Relaxed structures from a DFT study of these cases:
- a Ga dangling bond (backed by three N) with added H near the interface of SiO2 on GaN(1-100)
- a Ga dangling bond (backed by three N) near the interface of SiO2 on GaN(1-100)

They can include metastable forms and reference structures, such as a clean host or a free molecule. Learned potentials proposed many of the starting structures, and made any amorphous part.

A periodic cell (Ga80H5N80O70Si35, net moment 1 μB), relaxed in r2SCAN:
270
Lattice="12.7344 0 0 0 10.3688 0 -0.7418 0.9081 25.2844" pbc="T T T"
N 10.895 4.706 0.407
Ga 10.907 2.733 0.588
N 4.575 4.844 0.624
Ga 10.934 7.939 0.644
Ga 1.394 8.045 0.603
N 10.853 9.893 0.64
N 1.466 10.035 0.595
Ga 1.406 2.797 0.68
N 7.714 4.614 0.692
N 1.398 4.75 0.663
Ga 7.74 8.019 0.684
Ga 4.595 2.886 0.798
Ga 4.552 8.064 0.8
N 4.625 10.018 0.823
Ga 7.734 2.703 0.941
N 7.7 9.988 0.897
Ga 12.522 0.24 1.49
Ga 9.339 5.365 1.539
Ga 12.482 5.426 1.463
N 12.513 2.19 1.568
Ga 6.172 5.429 1.649
Ga 2.97 5.482 1.59
N 9.343 7.314 1.618
N 12.549 7.378 1.582
Ga 9.349 0.214 1.718
Ga 2.988 0.284 1.688
N 2.984 2.235 1.679
N 9.408 2.159 1.721
N 2.922 7.424 1.669
N 6.163 7.372 1.678
Ga 6.151 0.27 1.833
N 6.114 2.209 1.829
N 12.504 4.787 3.341
Ga 12.511 2.825 3.409
N 2.973 4.811 3.428
N 9.348 4.776 3.413
Ga 12.531 8.007 3.418
N 12.528 9.971 3.369
Ga 9.373 2.824 3.517
Ga 2.968 2.856 3.498
N 6.154 4.803 3.49
Ga 2.943 8.026 3.498
Ga 6.162 8.001 3.515
Ga 9.35 7.972 3.456
N 9.352 9.93 3.52
N 2.968 9.982 3.495
Ga 6.15 2.855 3.604
N 6.15 9.95 3.606
Ga 1.351 5.426 4.331
Ga 10.946 5.419 4.342
Ga 1.353 0.249 4.364
Ga 10.963 0.226 4.374
N 1.357 2.203 4.371
N 7.777 2.188 4.444
N 10.963 2.182 4.407
Ga 4.547 5.443 4.398
Ga 7.77 5.423 4.386
N 1.355 7.379 4.408
N 4.543 7.389 4.417
N 7.764 7.368 4.416
N 10.955 7.369 4.38
Ga 7.771 0.229 4.45
Ga 4.541 0.251 4.453
N 4.538 2.205 4.454
Ga 1.361 2.826 6.213
Ga 10.942 2.829 6.234
N 1.362 4.776 6.173
N 4.557 4.796 6.237
N 7.762 4.785 6.228
N 10.937 4.786 6.196
Ga 1.369 8.023 6.241
Ga 10.939 8.014 6.219
N 1.367 9.975 6.208
N 10.946 9.966 6.217
Ga 4.551 2.842 6.272
Ga 7.767 2.832 6.268
Ga 4.561 8.024 6.255
Ga 7.758 8.01 6.255
N 4.549 9.971 6.269
N 7.759 9.961 6.273
N 2.95 2.189 7.142
Ga 2.946 5.426 7.143
Ga 6.164 5.425 7.149
N 6.162 2.196 7.162
N 9.357 2.192 7.181
N 12.518 2.184 7.152
Ga 9.357 5.418 7.151
Ga 12.52 5.42 7.151
N 2.969 7.4 7.189
N 6.151 7.376 7.165
N 9.362 7.37 7.154
N 12.515 7.395 7.191
Ga -0.209 10.6 7.155
Ga 2.948 10.605 7.159
Ga 6.152 10.608 7.161
Ga 9.362 10.606 7.156
H 1.363 6.304 8.144
Ga -0.231 2.816 8.983
Ga 2.963 2.817 8.969
Ga 6.166 2.837 8.992
Ga 9.341 2.83 9.021
N -0.25 4.761 8.999
N 2.98 4.764 8.98
N 6.174 4.79 8.99
N 9.347 4.78 8.994
Ga 6.143 8.012 9.005
Ga 9.37 8.012 8.986
N -0.208 9.965 8.991
N 2.955 9.97 8.991
N 6.145 9.961 8.982
N 9.352 9.966 8.988
Ga -0.185 8.02 9.062
Ga 2.958 8.028 9.063
N 1.367 2.167 9.86
N 4.57 2.175 9.867
N 10.926 2.189 9.945
Ga 4.566 5.434 9.879
Ga 7.767 5.403 9.936
Ga 1.367 5.451 9.889
N 7.764 7.355 9.861
Ga 1.377 10.574 9.942
Ga 4.552 10.587 9.91
Ga 7.737 10.619 9.875
Ga 10.941 10.602 9.913
N 7.74 2.206 9.952
Ga 10.919 5.405 9.955
N 4.55 7.385 9.981
N 10.951 7.361 9.952
N 1.401 7.416 10.108
Ga 1.373 2.868 11.633
Ga 7.772 8.029 11.647
Ga 4.551 2.842 11.663
N 1.357 4.832 11.707
N 4.563 4.8 11.683
N 10.946 9.947 11.729
N 4.529 9.954 11.73
N 7.72 9.974 11.675
Ga 7.711 2.829 11.815
Ga 10.937 2.844 11.78
N 7.785 4.772 11.798
N 10.901 4.791 11.807
Ga 4.572 8.02 11.849
Ga 10.956 7.999 11.776
N 1.383 9.935 11.77
Ga 1.411 8.016 12.039
N 2.947 2.226 12.519
N -0.167 2.145 12.613
N 9.334 2.143 12.647
Ga 2.979 5.411 12.649
N 6.249 7.33 12.614
Ga 9.323 10.579 12.597
N 6.087 2.136 12.721
Ga -0.216 5.366 12.748
Ga 6.147 5.374 12.658
N 9.319 7.416 12.654
Ga -0.207 10.545 12.7
Ga 6.132 10.542 12.668
Ga 2.96 10.615 12.725
Ga 9.339 5.435 12.814
N -0.247 7.318 12.916
N 3.099 7.365 13.117
H 9.361 2.418 13.631
Si 0.032 2.759 14.245
Si 2.89 2.864 14.162
O 5.995 4.404 14.189
O 2.876 4.451 14.153
O 6.092 9.534 14.194
O 9.161 9.771 14.195
H 2.891 10.282 14.201
Si 5.755 2.832 14.328
O -0.191 4.341 14.254
Si 6.371 7.961 14.261
Si 9.216 8.175 14.262
O -0.231 9.612 14.277
Si 12.147 8.07 14.522
O 9.464 5.024 14.589
O 1.504 2.297 14.782
O 4.268 2.356 14.822
Si 3.632 7.472 14.897
O 7.828 7.594 14.897
O 5.211 7.072 14.954
O 10.602 7.748 14.952
O 11.643 1.923 15.052
O 6.67 2.137 15.427
O 3.682 8.911 15.69
O 0.167 7.376 15.761
O 2.853 6.439 15.861
Si 9.358 4.706 16.163
O 7.899 4.124 16.511
Si 11.369 2.292 16.599
O 10.387 3.542 16.611
Si 7.27 2.688 16.818
O 8.251 1.466 17.133
O 9.605 5.88 17.244
O 0.041 2.713 17.259
Si 3.897 9.167 17.294
O 10.781 1.032 17.418
Si 0.097 7.59 17.381
Si 2.786 6.416 17.493
O 0.399 9.17 17.57
O 2.796 10.3 17.663
O 1.244 6.591 17.948
O 3.631 7.713 17.978
O 5.291 9.634 18.002
O 6.294 2.937 18.063
Si 9.36 1.073 18.197
O 3.421 5.098 18.175
O 11.477 7.296 18.19
Si 1.434 9.992 18.485
Si 10.115 6.54 18.623
Si 0.428 2.507 18.813
O 9.033 10.021 18.81
O 0.808 0.968 19.078
O 1.636 3.471 19.131
O 8.935 7.508 19.145
O 9.396 2.238 19.325
Si 3.104 4.016 19.349
O 4.144 2.791 19.372
Si 5.732 2.554 19.518
Si 5.629 9.845 19.603
O 11.934 2.941 19.747
O 1.821 9.001 19.677
Si 8.552 8.898 19.848
O 6.045 1.016 19.855
O 10.436 5.596 19.926
O 6.937 8.977 20.052
Si 10.584 2.392 20.421
O 4.306 9.55 20.515
O 6.374 3.431 20.728
O 3.149 4.651 20.825
Si 2.908 8.764 20.827
O 10.888 0.906 20.948
O 3.29 7.216 20.887
O 8.163 5.333 21.151
O 5.481 5.843 21.218
O 9.42 9.091 21.221
Si 9.763 5.078 21.318
O 10.082 3.494 21.483
Si 6.685 4.797 21.532
Si 3.88 5.886 21.522
O 12.06 8.983 21.772
Si 10.713 9.907 21.791
O 2.066 9.139 22.146
O 10.351 5.766 22.699
Si 0.585 9.286 22.787
O 3.481 5.806 23.102
O 0.321 10.875 23.107
O 6.69 4.679 23.157
O 10.536 10.427 23.306
O 2.634 0.895 23.839
O 8.216 11.05 23.817
O 8.27 6.602 23.933
O 5.433 11.081 23.882
Si 9.877 6.468 24.092
O 5.632 6.826 24.125
Si 6.897 5.853 24.243
O 0.548 8.427 24.153
Si 9.75 1.04 24.28
Si 1.099 1.291 24.255
O 10.098 2.604 24.358
O 0.79 2.855 24.36
Si 4.04 6.632 24.362
O 10.437 7.93 24.359
Si 6.866 1.178 24.54
Si 4.035 1.309 24.497
O 4.08 2.905 24.539
O 3.478 8.113 24.514
H 7.05 8.732 24.461
O 6.962 2.751 24.66
H 0.688 5.998 24.981

A periodic cell (Ga80H5N80O70Si35, charge +1), relaxed in r2SCAN:
270
Lattice="12.7344 0 0 0 10.3688 0 -0.7418 0.9081 25.2844" pbc="T T T"
N 10.89 4.699 0.402
Ga 10.903 2.727 0.577
N 4.569 4.836 0.622
Ga 10.928 7.932 0.623
Ga 1.392 8.038 0.591
N 10.85 9.886 0.634
N 1.463 10.027 0.592
Ga 1.403 2.79 0.671
N 7.704 4.604 0.685
N 1.395 4.742 0.656
Ga 7.721 8.014 0.659
Ga 4.59 2.88 0.792
Ga 4.546 8.059 0.794
N 4.619 10.011 0.821
Ga 7.727 2.694 0.931
N 7.693 9.982 0.892
Ga 12.478 5.419 1.444
Ga 12.518 0.233 1.475
Ga 9.328 5.357 1.516
N 12.509 2.183 1.563
Ga 6.166 5.422 1.64
Ga 2.966 5.476 1.579
N 9.325 7.305 1.584
N 12.544 7.369 1.567
Ga 9.343 0.209 1.703
Ga 2.983 0.278 1.681
N 2.979 2.228 1.677
N 9.402 2.151 1.713
N 2.916 7.417 1.667
N 6.155 7.366 1.678
Ga 6.146 0.263 1.827
N 6.109 2.202 1.828
N 12.504 4.78 3.334
Ga 12.51 2.817 3.397
N 2.971 4.806 3.426
N 9.335 4.768 3.397
Ga 9.319 7.968 3.406
Ga 12.528 8.001 3.391
N 12.526 9.964 3.365
Ga 9.364 2.817 3.502
Ga 2.966 2.85 3.491
N 6.147 4.8 3.489
Ga 2.94 8.022 3.486
Ga 6.15 7.997 3.511
N 9.344 9.924 3.513
N 2.963 9.978 3.498
Ga 6.146 2.85 3.598
N 6.144 9.946 3.607
Ga 1.352 5.421 4.316
Ga 10.933 5.404 4.307
N 10.926 7.355 4.309
Ga 1.348 0.245 4.355
Ga 7.767 0.227 4.442
Ga 10.959 0.224 4.352
N 1.353 2.196 4.372
N 7.773 2.186 4.445
N 10.958 2.173 4.396
Ga 4.544 5.441 4.392
Ga 7.764 5.42 4.376
N 1.349 7.376 4.402
N 4.532 7.387 4.428
N 7.758 7.366 4.413
Ga 4.537 0.247 4.451
N 4.534 2.202 4.458
Ga 10.867 8.022 6.098
Ga 1.37 2.815 6.205
Ga 10.929 2.806 6.218
N 1.378 4.77 6.173
N 4.557 4.802 6.24
N 7.761 4.791 6.228
N 10.916 4.757 6.168
Ga 1.4 8.034 6.216
Ga 7.746 8.012 6.247
N 1.366 9.975 6.221
N 10.947 9.961 6.214
Ga 4.554 2.847 6.267
Ga 7.764 2.836 6.262
Ga 4.546 8.021 6.263
N 4.544 9.97 6.277
N 7.759 9.963 6.275
N 12.478 7.289 6.952
Ga 12.512 5.331 7.083
Ga 2.95 5.435 7.133
Ga 6.166 5.432 7.147
Ga 9.358 5.422 7.14
N 2.952 2.201 7.153
N 6.163 2.204 7.166
N 9.353 2.196 7.187
N 12.516 2.183 7.162
N 2.937 7.393 7.216
N 6.146 7.384 7.172
N 9.372 7.38 7.151
Ga -0.21 10.593 7.153
Ga 2.954 10.619 7.164
Ga 6.152 10.616 7.159
Ga 9.357 10.613 7.152
H 12.173 7.514 7.891
Ga -0.218 2.852 8.98
Ga 2.976 2.861 8.966
Ga 6.174 2.854 8.991
Ga 9.345 2.857 9.018
N -0.209 4.826 8.969
N 2.96 4.819 8.975
N 6.182 4.808 8.994
N 9.371 4.811 8.996
Ga 6.162 8.029 9.007
Ga 9.386 8.044 8.979
N -0.186 10.016 9.038
N 2.964 9.99 9.002
N 6.157 9.978 8.987
N 9.368 9.991 8.994
Ga 2.986 8.049 9.067
Ga -0.1 8.231 9.609
N 1.38 2.223 9.872
N 4.572 2.202 9.868
Ga 7.78 5.423 9.938
Ga 1.38 5.457 9.917
Ga 4.572 5.457 9.879
N 7.793 7.378 9.865
Ga 4.569 10.612 9.915
Ga 7.743 10.641 9.881
Ga 10.922 10.664 9.938
N 7.751 2.228 9.954
N 10.939 2.237 9.953
Ga 10.947 5.419 9.957
N 4.569 7.407 9.988
N 10.978 7.395 9.992
Ga 1.433 10.656 9.97
N 1.478 7.407 10.18
Ga 1.382 2.896 11.661
Ga 4.559 2.863 11.669
N 4.566 4.821 11.682
N 1.361 4.852 11.73
Ga 7.776 8.052 11.656
N 4.536 9.975 11.735
N 7.73 9.996 11.681
N 10.953 9.969 11.745
Ga 7.717 2.851 11.818
Ga 10.947 2.875 11.8
N 7.793 4.792 11.797
N 10.916 4.823 11.811
N 1.385 9.947 11.78
Ga 4.59 8.042 11.858
Ga 10.929 8.019 11.865
Ga 1.472 8.039 12.164
N 2.958 2.244 12.529
N -0.158 2.166 12.623
N 6.258 7.348 12.623
Ga 9.321 10.607 12.619
N 6.094 2.156 12.72
N 9.342 2.169 12.655
Ga 2.995 5.423 12.665
Ga 6.154 5.392 12.66
N 9.306 7.43 12.687
Ga -0.2 10.572 12.726
Ga 2.978 10.641 12.741
Ga 6.14 10.563 12.679
Ga -0.208 5.384 12.778
Ga 9.338 5.443 12.83
N -0.236 7.338 12.948
N 3.118 7.38 13.143
H 9.364 2.447 13.639
Si 2.902 2.879 14.179
O 5.998 4.423 14.186
O 2.884 4.466 14.166
O 6.094 9.55 14.197
O 9.163 9.793 14.21
H 2.889 10.278 14.21
Si 0.039 2.771 14.266
Si 5.769 2.85 14.332
O -0.189 4.353 14.273
Si 6.374 7.978 14.277
Si 9.211 8.198 14.298
O -0.211 9.625 14.292
O 9.465 5.026 14.595
Si 12.153 8.09 14.563
O 1.515 2.308 14.79
O 4.283 2.368 14.826
Si 3.646 7.483 14.934
O 7.825 7.615 14.924
O 5.221 7.077 14.963
O 10.604 7.773 14.971
O 11.651 1.919 15.052
O 6.696 2.148 15.413
O 3.698 8.927 15.704
O 0.171 7.384 15.789
O 2.856 6.449 15.88
Si 9.363 4.701 16.173
O 7.902 4.126 16.525
Si 11.368 2.278 16.605
O 10.385 3.527 16.601
Si 7.279 2.682 16.822
O 8.258 1.456 17.123
O 9.629 5.879 17.241
O 0.041 2.705 17.257
Si 3.902 9.182 17.315
O 10.782 1.014 17.414
Si 0.102 7.6 17.414
Si 2.792 6.425 17.518
O 0.401 9.182 17.583
O 2.797 10.312 17.671
O 1.25 6.6 17.971
O 3.637 7.724 17.989
O 5.297 9.646 18.015
O 6.288 2.913 18.055
Si 9.359 1.057 18.194
O 3.431 5.105 18.186
O 11.478 7.306 18.211
Si 1.437 10.005 18.5
Si 10.118 6.536 18.631
Si 0.426 2.515 18.817
O 9.027 10.003 18.799
O 0.814 0.98 19.092
O 1.629 3.491 19.122
O 8.928 7.494 19.145
O 9.395 2.223 19.319
O 4.135 2.777 19.355
Si 3.105 4.01 19.35
Si 5.723 2.546 19.515
Si 5.633 9.843 19.621
O 11.925 2.944 19.741
O 1.823 9.009 19.684
Si 8.551 8.886 19.848
O 6.042 1.014 19.875
O 10.437 5.584 19.926
O 6.938 8.972 20.061
Si 10.581 2.383 20.417
O 4.31 9.535 20.528
O 6.36 3.439 20.714
O 3.161 4.631 20.831
Si 2.909 8.754 20.832
O 10.894 0.898 20.942
O 3.273 7.2 20.876
O 8.159 5.33 21.144
O 5.478 5.853 21.221
O 9.424 9.083 21.216
Si 9.757 5.065 21.313
O 10.069 3.481 21.48
Si 6.679 4.799 21.523
Si 3.876 5.88 21.519
O 12.061 8.972 21.767
Si 10.717 9.899 21.783
O 2.069 9.125 22.153
O 10.343 5.751 22.696
Si 0.584 9.272 22.782
O 6.688 4.674 23.149
O 3.473 5.801 23.099
O 0.317 10.861 23.106
O 10.534 10.417 23.3
O 2.631 0.886 23.837
O 8.213 11.04 23.814
O 8.263 6.602 23.939
O 5.427 11.073 23.878
Si 9.871 6.46 24.081
O 5.624 6.82 24.127
O 0.543 8.412 24.148
Si 1.096 1.282 24.247
Si 6.89 5.847 24.234
Si 9.748 1.032 24.269
O 10.44 7.919 24.348
O 10.097 2.596 24.352
O 0.785 2.845 24.356
Si 4.032 6.626 24.356
H 7.007 8.739 24.435
Si 6.861 1.17 24.53
Si 4.031 1.302 24.49
O 4.077 2.898 24.537
O 3.469 8.105 24.514
O 6.957 2.743 24.652
H 0.688 5.989 24.973

A periodic cell (Ga80H5N80O70Si35, charge -1), relaxed in r2SCAN:
270
Lattice="12.7344 0 0 0 10.3688 0 -0.7418 0.9081 25.2844" pbc="T T T"
N 10.891 4.699 0.392
Ga 10.906 2.726 0.583
N 4.577 4.841 0.615
Ga 10.927 7.928 0.62
Ga 1.394 8.036 0.591
Ga 7.718 8.014 0.638
N 10.848 9.885 0.63
N 1.466 10.028 0.584
Ga 1.404 2.789 0.677
N 7.705 4.601 0.677
N 1.398 4.741 0.652
Ga 4.595 2.884 0.797
Ga 4.558 8.062 0.773
N 4.626 10.017 0.807
Ga 7.73 2.694 0.94
N 7.695 9.984 0.881
Ga 12.52 0.228 1.488
Ga 9.329 5.356 1.522
Ga 12.482 5.415 1.456
N 9.312 7.303 1.55
N 12.544 7.366 1.546
N 12.511 2.179 1.558
Ga 6.169 5.424 1.648
Ga 2.97 5.474 1.583
N 2.936 7.416 1.625
Ga 9.343 0.209 1.71
Ga 2.989 0.28 1.682
N 2.984 2.229 1.668
N 9.405 2.151 1.709
N 6.16 7.369 1.663
Ga 6.149 0.262 1.831
N 6.111 2.201 1.826
N 12.502 4.771 3.328
Ga 12.509 2.809 3.407
N 2.979 4.796 3.412
N 9.333 4.76 3.387
Ga 9.305 7.965 3.385
Ga 12.528 7.982 3.389
N 12.526 9.95 3.357
Ga 2.966 2.843 3.496
Ga 9.369 2.811 3.511
N 6.15 4.795 3.482
Ga 2.97 8.02 3.451
Ga 6.155 7.993 3.512
N 9.34 9.922 3.506
N 2.972 9.977 3.483
Ga 6.147 2.846 3.606
N 6.147 9.944 3.601
Ga 1.358 5.416 4.32
Ga 10.932 5.404 4.319
N 1.397 7.366 4.308
N 10.894 7.352 4.25
Ga 1.348 0.227 4.364
Ga 10.962 0.204 4.368
N 1.356 2.178 4.358
N 7.773 2.181 4.442
N 10.958 2.153 4.388
Ga 4.544 5.435 4.398
Ga 7.767 5.414 4.383
N 4.544 7.381 4.41
N 7.757 7.36 4.404
Ga 4.537 0.24 4.46
Ga 7.768 0.221 4.453
N 4.535 2.195 4.454
Ga 1.41 7.997 6.149
Ga 10.866 7.998 6.082
Ga 1.37 2.784 6.209
Ga 10.927 2.776 6.226
N 1.396 4.725 6.152
N 10.892 4.714 6.153
N 4.558 4.79 6.234
N 7.757 4.783 6.224
N 10.946 9.944 6.216
N 1.362 9.951 6.209
Ga 4.547 2.836 6.276
Ga 7.766 2.828 6.272
Ga 4.543 8.008 6.268
Ga 7.752 8.002 6.256
N 4.542 9.96 6.276
N 7.757 9.954 6.275
N 12.482 7.166 6.611
Ga 12.509 5.303 7.056
Ga 2.939 5.425 7.136
Ga 9.361 5.413 7.144
N 9.37 7.37 7.148
N 2.954 2.177 7.154
N 6.16 2.196 7.164
N 9.345 2.176 7.191
N 12.515 2.162 7.155
Ga 6.162 5.427 7.151
N 2.941 7.378 7.193
N 6.149 7.377 7.167
Ga -0.208 10.555 7.206
Ga 2.94 10.59 7.179
Ga 6.148 10.607 7.167
Ga 9.363 10.592 7.171
H -0.172 7.484 7.623
Ga -0.225 2.834 8.988
Ga 2.96 2.857 8.971
Ga 6.165 2.851 8.996
Ga 9.344 2.855 9.026
N -0.218 4.81 8.956
N 2.949 4.815 8.975
N 6.173 4.804 8.994
N 9.362 4.806 8.994
Ga 6.153 8.026 9.012
Ga 9.418 8.027 9.002
N 2.949 9.982 9.015
N 6.15 9.978 8.991
N 9.362 9.983 9.008
Ga 2.916 8.031 9.083
N -0.207 10.067 9.088
Ga -0.043 8.089 9.298
N 1.381 2.218 9.879
N 4.565 2.199 9.87
Ga 7.776 5.43 9.932
Ga 1.36 5.499 9.924
Ga 4.555 5.468 9.874
N 7.783 7.381 9.868
Ga 4.55 10.602 9.916
Ga 7.742 10.634 9.885
N 7.741 2.225 9.957
N 10.919 2.241 9.966
Ga 10.948 5.451 9.951
N 4.564 7.414 9.978
N 10.952 7.396 10.038
Ga 1.396 10.629 9.993
Ga 10.933 10.651 9.96
N 1.535 7.404 10.327
Ga 1.371 2.897 11.655
Ga 4.547 2.873 11.662
N 1.342 4.84 11.736
N 4.556 4.831 11.683
Ga 7.779 8.051 11.661
N 4.53 9.977 11.742
N 7.723 9.999 11.692
Ga 7.711 2.857 11.813
Ga 10.936 2.885 11.797
N 7.786 4.8 11.798
N 10.907 4.828 11.818
Ga 10.944 8.03 11.84
N 1.389 9.973 11.828
N 10.937 9.982 11.778
Ga 4.566 8.038 11.858
Ga 1.469 8.046 12.165
N 2.954 2.258 12.538
N -0.169 2.175 12.634
N 6.251 7.357 12.641
Ga 9.315 10.613 12.63
N 6.084 2.163 12.723
N 9.328 2.179 12.663
Ga 6.145 5.404 12.651
Ga 2.97 5.452 12.653
N 9.304 7.445 12.713
Ga -0.209 10.573 12.738
Ga 6.13 10.563 12.676
Ga -0.217 5.401 12.774
Ga 9.339 5.465 12.82
Ga 2.974 10.65 12.755
N -0.249 7.349 12.978
N 3.146 7.385 13.207
H 9.344 2.468 13.643
Si 2.898 2.904 14.174
O 6.006 4.437 14.19
O 2.886 4.49 14.164
O 6.091 9.561 14.21
O 9.154 9.81 14.233
H 2.953 10.328 14.237
Si 0.036 2.792 14.257
Si 5.761 2.865 14.322
O -0.206 4.371 14.286
Si 6.38 7.989 14.289
Si 9.21 8.214 14.308
O -0.23 9.64 14.326
O 9.438 5.021 14.6
Si 12.14 8.098 14.565
O 1.511 2.341 14.801
O 4.279 2.402 14.843
Si 3.67 7.473 14.947
O 5.253 7.096 15.027
O 7.828 7.637 14.953
O 10.594 7.791 15.01
O 11.656 1.937 15.065
O 6.694 2.167 15.409
O 3.692 8.919 15.736
O 0.166 7.39 15.801
O 2.885 6.445 15.918
Si 9.351 4.711 16.172
Si 11.364 2.297 16.604
O 10.371 3.537 16.62
O 7.896 4.139 16.567
Si 7.265 2.692 16.818
O 8.24 1.464 17.137
O 9.63 5.888 17.244
O 0.029 2.725 17.279
Si 3.905 9.18 17.329
O 10.778 1.032 17.42
Si 0.105 7.606 17.413
Si 2.799 6.435 17.541
O 0.403 9.189 17.6
O 2.808 10.319 17.701
O 6.26 2.902 18.049
O 1.253 6.613 17.989
O 3.638 7.735 18.034
O 5.303 9.648 18.03
Si 9.355 1.071 18.193
O 3.432 5.116 18.226
O 11.485 7.312 18.226
Si 1.44 10.011 18.51
Si 10.122 6.543 18.628
Si 0.419 2.521 18.829
O 9.029 10.018 18.809
O 0.812 0.987 19.101
O 1.622 3.495 19.141
O 8.934 7.505 19.147
O 9.39 2.234 19.323
O 4.124 2.774 19.378
Si 3.099 4.012 19.371
Si 5.715 2.545 19.515
Si 5.635 9.844 19.631
O 1.82 9.019 19.702
O 11.925 2.95 19.766
O 6.036 1.017 19.891
O 10.433 5.588 19.925
Si 8.557 8.895 19.851
O 6.945 8.978 20.072
Si 10.572 2.389 20.424
O 4.317 9.526 20.542
O 6.364 3.445 20.702
Si 2.91 8.753 20.841
O 10.883 0.903 20.944
O 3.151 4.623 20.855
O 3.262 7.196 20.885
O 8.153 5.341 21.134
O 5.469 5.85 21.216
O 9.429 9.085 21.22
Si 9.751 5.075 21.312
O 10.055 3.488 21.482
Si 6.677 4.802 21.518
Si 3.87 5.877 21.531
O 12.067 8.984 21.76
Si 10.719 9.905 21.79
O 2.075 9.131 22.16
O 10.345 5.757 22.689
Si 0.587 9.282 22.784
O 6.691 4.665 23.138
O 3.469 5.797 23.106
O 0.324 10.871 23.099
O 10.539 10.425 23.302
O 2.635 0.904 23.826
O 8.215 11.05 23.803
O 8.263 6.589 23.919
O 5.431 11.093 23.862
Si 9.87 6.459 24.084
O 5.631 6.806 24.101
O 0.541 8.416 24.14
Si 6.894 5.834 24.233
Si 9.748 1.037 24.276
Si 1.099 1.289 24.25
O 10.097 2.601 24.347
O 10.426 7.926 24.328
O 0.784 2.852 24.351
Si 4.042 6.627 24.358
H 6.976 8.757 24.409
Si 6.864 1.178 24.529
Si 4.035 1.315 24.488
O 4.081 2.911 24.53
O 3.5 8.116 24.481
O 6.964 2.751 24.651
H 0.688 5.988 24.971
